Relaxed crystal structures

Ni3PdBe4 (Im-3m), relaxed in r2SCAN:
{"group": "Im-3m", "cell": {"a": 5.31}, "sites": [["Pd", "2a", 0, 0, 0], ["Ni", "6b", 0, 0.5, 0.5], ["Be", "8c", 0.25, 0.25, 0.25]]}

Ni3PtBe4 (Im-3m), relaxed in r2SCAN:
{"group": "Im-3m", "cell": {"a": 5.326}, "sites": [["Pt", "2a", 0, 0, 0], ["Ni", "6b", 0, 0.5, 0.5], ["Be", "8c", 0.25, 0.25, 0.25]]}

Ni3Be2Si2 (R-3m), relaxed in PBEsol:
{"group": "R-3m", "cell": {"a": 3.731, "c": 18.121}, "sites": [["Ni", "3a", 0, 0, 0], ["Si", "6c", 0, 0, 0.1273], ["Ni", "6c", 0, 0, 0.2531], ["Be", "6c", 0, 0, 0.3772]]}

NiRuBeSi (F-43m), relaxed in r2SCAN:
{"group": "F-43m", "cell": {"a": 5.548}, "sites": [["Be", "4a", 0, 0, 0], ["Si", "4b", 0.5, 0.5, 0.5], ["Ru", "4c", 0.25, 0.25, 0.25], ["Ni", "4d", 0.75, 0.75, 0.75]]}

NiPdBe2 (Fm-3m), relaxed in r2SCAN:
{"group": "Fm-3m", "cell": {"a": 5.418}, "sites": [["Ni", "4a", 0, 0, 0], ["Pd", "4b", 0.5, 0.5, 0.5], ["Be", "8c", 0.25, 0.25, 0.25]]}

NiPdBe2 (P4/mmm), relaxed in r2SCAN:
{"group": "P4/mmm", "cell": {"a": 2.724, "c": 5.346}, "sites": [["Ni", "1a", 0, 0, 0], ["Pd", "1b", 0, 0, 0.5], ["Be", "2h", 0.5, 0.5, 0.2233]]}

NiPdBe2 (P4/mmm), relaxed in PBEsol:
{"group": "P4/mmm", "cell": {"a": 2.716, "c": 5.32}, "sites": [["Ni", "1a", 0, 0, 0], ["Pd", "1b", 0, 0, 0.5], ["Be", "2h", 0.5, 0.5, 0.2244]]}

Ni2PdBe3 (P4/mmm), relaxed in PBEsol:
{"group": "P4/mmm", "cell": {"a": 2.684, "c": 7.848}, "sites": [["Pd", "1a", 0, 0, 0], ["Ni", "2g", 0, 0, 0.3415], ["Be", "2h", 0.5, 0.5, 0.1889], ["Be", "1d", 0.5, 0.5, 0.5]]}

NiPd2Be3 (P4/mmm), relaxed in PBEsol:
{"group": "P4/mmm", "cell": {"a": 2.747, "c": 8.102}, "sites": [["Ni", "1a", 0, 0, 0], ["Pd", "2g", 0, 0, 0.326], ["Be", "2h", 0.5, 0.5, 0.1447], ["Be", "1d", 0.5, 0.5, 0.5]]}

NiPd2Be3 (P4/mmm), relaxed in r2SCAN:
{"group": "P4/mmm", "cell": {"a": 2.758, "c": 8.142}, "sites": [["Ni", "1a", 0, 0, 0], ["Pd", "2g", 0, 0, 0.3259], ["Be", "2h", 0.5, 0.5, 0.1437], ["Be", "1d", 0.5, 0.5, 0.5]]}

NiPd2Be3 (P4/mmm), relaxed in r2SCAN:
{"group": "P4/mmm", "cell": {"a": 2.76, "c": 16.277}, "sites": [["Be", "1c", 0.5, 0.5, 0], ["Ni", "2g", 0, 0, 0.0754], ["Be", "2h", 0.5, 0.5, 0.1464], ["Pd", "2g", 0, 0, 0.2383], ["Be", "2h", 0.5, 0.5, 0.3245], ["Pd", "2g", 0, 0, 0.4127], ["Be", "1d", 0.5, 0.5, 0.5]]}

NiPd2Be3 (P-3m1), relaxed in r2SCAN:
{"group": "P-3m1", "cell": {"a": 3.874, "c": 4.781}, "sites": [["Ni", "1a", 0, 0, 0], ["Be", "1b", 0, 0, 0.5], ["Pd", "2d", "1/3", "2/3", 0.6755], ["Be", "2d", "1/3", "2/3", 0.1569]]}
